Crystal record: Ra2MgSeO6 (Fm-3m)

This crystal was modelled from Ra2ZnTeO6 (Fm-3m; itself a constructed crystal) by replacing Te by Se, then replacing Zn by Mg.

We optimised the atoms and lattice with plane-wave r2SCAN in our DFT code, keeping the symmetry. For comparison we relaxed it with the hybrid HSE06 (our DFT code), PBEsol (our DFT code) and the machine-learned potential PET-MAD-S 1.6.

Computing times, on virtual CPUs of a shared AMD EPYC server
Method | k-points | One run
r2SCAN (our DFT code) | 7×7×7 | 26 s on 1 CPU
r2SCAN (VASP) | 7×7×7 | not given
PBEsol (our DFT code) | 7×7×7 | 34 s on 1 CPU
LAK (VASP) | 7×7×7 | not given
MGGAC (VASP) | 7×7×7 | not given
HSE06 (our DFT code) | 7×7×7 | 39 s on 8 CPUs
PET-MAD-S 1.6 | n/a | under 1 s on 1 CPU
One run is the wall time to compute the 10-atom cell from scratch, at fixed geometry with those k-points, plus any analysis of its bands, orbitals and charges, which differs between methods.

Spin-orbit coupling is left out of the properties listed below, though the crystal holds Ra.

Cubic, Fm-3m (No. 225), with a = 8.127 Å
O 24e (0, 0, 0.273)
Mg 4a (0, 0, 0)
Se 4b (0, 0, 1/2)
Ra 8c (1/4, 1/4, 1/4)

Mg has 6 O at 2.22 Å; Se has 6 O at 1.85 Å.

At 0 K, r2SCAN finds no imaginary vibration at the zone centre.

Property | r2SCAN | HSE06 | PBEsol | PET-MAD-S 1.6
Band gap (eV) | 1.20 | 2.52 | 0.61 | n/a
Formation energy (eV/atom) | −2.099 | −1.919 | −2.017 | n/a
Volume per atom (Å³) | 13.42 | 13.27 | 13.21 | 13.15
Bulk modulus (GPa) | n/a | 122 | 121 | 120
Harmonic-mean electron mass (m_e) | 0.281 | 0.307 | 0.219 | n/a
Shear modulus (GPa) | n/a | 57 | 63 | 86
Debye temperature from elasticity (K) | n/a | 370 | 389 | 451
Highest TO phonon at Γ (cm⁻¹) | 622 | 662 | 617 | 623

In r2SCAN the gap is direct; the valence edge is mainly O p.